Relaxed surfaces of Na2GeO3 (Cmc21)

Miller indices refer to the conventional cell with roughly a = 10.8 Å, b = 6.2 Å, c = 4.9 Å. A slab's termination, or an adsorbate's site, needn't be the most stable one. Unless it was free, the lattice is the bulk crystal's, which may come from another functional.

A (100) slab (4 Ge, 8 Na and 12 O atoms), relaxed in r2SCAN:
24
Lattice="4.8882 0 0 0 6.2189 0 0 0 23.8824" pbc="T T F"
Na 2.362 2.091 7.492
Na 4.806 4.128 7.492
O 0.046 1.881 7.742
O 2.49 4.338 7.742
O 2.871 0.644 9.218
Ge 4.654 1.034 9.214
Ge 2.21 5.185 9.214
O 0.427 5.575 9.218
O 0.057 1.841 10.708
O 2.501 4.378 10.708
Na 2.392 2.102 11.05
Na 4.836 4.117 11.05
Na 4.836 1.007 12.833
Na 2.392 5.212 12.833
O 2.501 1.268 13.174
O 0.057 4.951 13.174
Ge 2.21 2.075 14.669
O 0.427 2.466 14.665
O 2.871 3.753 14.665
Ge 4.654 4.144 14.669
O 2.49 1.228 16.14
O 0.046 4.99 16.14
Na 4.806 1.018 16.39
Na 2.362 5.201 16.39

A (112) slab (10 Ge, 20 Na and 30 O atoms), relaxed in r2SCAN with the first 21 atoms held:
60
Lattice="6.2536 0 0 -0.0691 11.8468 0 0 0 25.5017" pbc="T T F"
O 5.882 3.158 10.804
Ge 0.508 1.716 11.131
Na 5.718 7.749 11.281
O 2.203 1.814 11.413
Ge 2.584 6.024 11.863
O 3.418 7.621 11.863
Na 3.628 0.142 12.044
O 0.89 6.171 12.123
O 5.928 0.663 12.332
O 3.464 4.827 12.731
Na 5.724 4.481 12.762
Na 0.461 10.341 12.79
O 2.721 10.09 13.03
Ge 3.6 8.648 13.358
Na 2.625 2.834 13.508
O 5.295 8.746 13.639
Ge 5.746 1.109 14.089
O 0.326 2.706 14.09
O 4.051 1.256 14.349
Na 0.467 7.073 14.27
O 2.767 7.595 14.559
O 3.412 5.537 7.467
Na 3.754 9.837 7.703
O 0.919 3.998 7.836
Ge 2.581 4.081 7.921
O 5.9 10.37 7.88
Na 5.722 2.399 8.312
Na 0.484 8.322 8.339
O 3.528 2.77 8.41
O 2.702 8.099 8.622
Ge 3.62 6.675 8.868
Na 2.631 0.842 9.211
O 5.272 6.836 9.263
Ge 5.715 10.884 9.525
O 0.345 0.701 9.639
Na 0.335 5.112 9.785
O 3.997 11.111 9.864
O 2.776 5.558 10.087
Na 2.549 9.433 10.532
O 0.302 9.796 10.603
Na 3.669 3.396 10.709
Na 2.476 11.468 14.845
Na 3.608 5.388 14.945
O 0.258 11.76 15.007
O 5.884 5.182 15.283
Ge 0.421 3.671 15.668
Na 5.825 9.737 15.753
O 2.157 3.841 15.918
Ge 2.545 8.006 16.31
Na 3.723 2.236 16.411
O 3.35 9.65 16.357
O 0.862 8.1 16.534
O 5.869 2.779 16.914
Na 5.595 6.622 17.025
O 3.426 6.834 17.201
Na 0.486 0.711 17.266
O 2.721 0.361 17.387
Ge 3.743 10.945 17.496
Na 2.451 4.978 17.764
O 5.31 10.864 18.033

A (132) slab (14 Ge, 28 Na and 42 O atoms), relaxed in r2SCAN with the first 32 atoms held:
84
Lattice="7.9374 0 0 1.971 13.283 0 0 0 26.0723" pbc="T T F"
Na 7.872 10.147 10.964
Na 5.582 12.324 11.015
O 6.691 3.178 11.189
Ge 6.181 1.549 11.404
Ge 2.521 12.634 11.382
O 0.985 6.488 11.527
Na 2.896 2.026 12.004
O 9.582 11.277 11.977
Na 8.543 4.203 12.056
O 6.904 8.3 12.103
O 4.144 8.82 12.326
O 1.702 0.117 12.405
Na 5.382 4.628 12.528
Na 3.091 6.806 12.58
O 6.172 10.943 12.754
Ge 7.967 7.115 12.946
Ge 5.662 9.313 12.969
O 6.432 0.97 13.092
O 7.092 5.759 13.541
Na 2.376 9.79 13.568
Na 8.023 11.968 13.62
O 4.414 2.782 13.668
O 1.653 3.301 13.891
O 1.182 7.881 13.969
Na 0.601 1.287 14.144
Na 4.862 12.392 14.092
O 3.681 5.424 14.318
Ge 5.477 1.596 14.511
Ge 3.171 3.795 14.533
O 5.912 8.734 14.656
O 4.601 0.24 15.106
Na 7.823 4.271 15.133
O 4.304 11.535 7.426
Na 3.964 6.816 7.935
O 9.445 12.129 7.868
Na 8.54 10.125 8.012
Ge 3.088 12.64 8.239
O 1.655 0.965 8.253
O 4.082 4.383 8.464
Ge 5.021 10.547 8.659
Na 3.421 2.21 8.805
O 4.47 8.972 8.9
O 2.061 6.15 9.036
Na 7.766 13.008 8.955
O 6.534 11.078 9.246
O 7.089 6.522 9.301
Na 0.525 2.406 9.501
Na 6.001 4.665 9.556
O 8.983 8.723 9.65
Ge 3.098 4.876 9.82
Ge 8.643 7.033 9.79
O 3.512 11.909 9.946
O 2.165 3.547 10.469
Na 5.435 7.542 10.472
O 7.428 0.536 10.551
Na 2.886 9.565 10.554
O 4.694 1.049 10.68
O 4.177 5.676 10.95
Na 5.518 6.516 15.066
O 9.152 11.051 15.194
O 3.912 10.584 15.369
O 6.579 2.354 15.628
Na 2.567 7.026 15.582
Na 8.015 9.17 15.648
O 3.203 13.235 15.719
Ge 5.06 9.453 16.133
Ge 2.586 11.651 16.084
O 3.448 3.214 16.201
Na 2.962 0.961 16.622
O 1.399 5.067 16.776
O 4.115 8.159 16.822
Na 7.647 11.847 16.765
O 6.323 10.145 17.028
O 6.601 5.744 17.13
Na 5.483 3.713 17.204
Na 8.014 1.119 17.293
Ge 8.194 6.27 17.295
O 8.84 7.794 17.446
Ge 2.518 3.827 17.656
O 2.14 11.547 17.754
O 1.593 2.49 18.117
Na 2.411 9.358 18.064
Na 4.747 6.606 18.262
O 3.723 4.685 18.496

A (110) slab (4 Ge, 8 Na and 12 O atoms), relaxed in r2SCAN:
24
Lattice="4.8882 0 0 0 6.2536 0 0 0 25.6806" pbc="T T F"
Na 4.793 0.584 7.405
O 2.515 0.346 7.672
Ge 2.226 5.869 9.195
O 2.49 4.191 9.46
O 0.426 6.135 9.487
Na 4.823 3.843 9.57
O 2.869 0.518 10.631
Ge 4.642 0.603 11
O 0.079 2.283 11.152
Na 2.378 2.709 11.153
O 0.037 5.823 12.347
Na 2.376 5.703 12.699
Na 4.82 3.643 12.981
O 2.481 3.523 13.333
Na 4.822 0.383 14.528
O 2.523 0.81 14.529
Ge 2.198 2.49 14.681
O 0.425 2.574 15.05
Na 2.379 5.503 16.111
O 2.87 3.21 16.193
O 0.046 5.155 16.22
Ge 4.67 3.477 16.485
O 0.071 2.746 18.008
Na 2.349 2.508 18.275
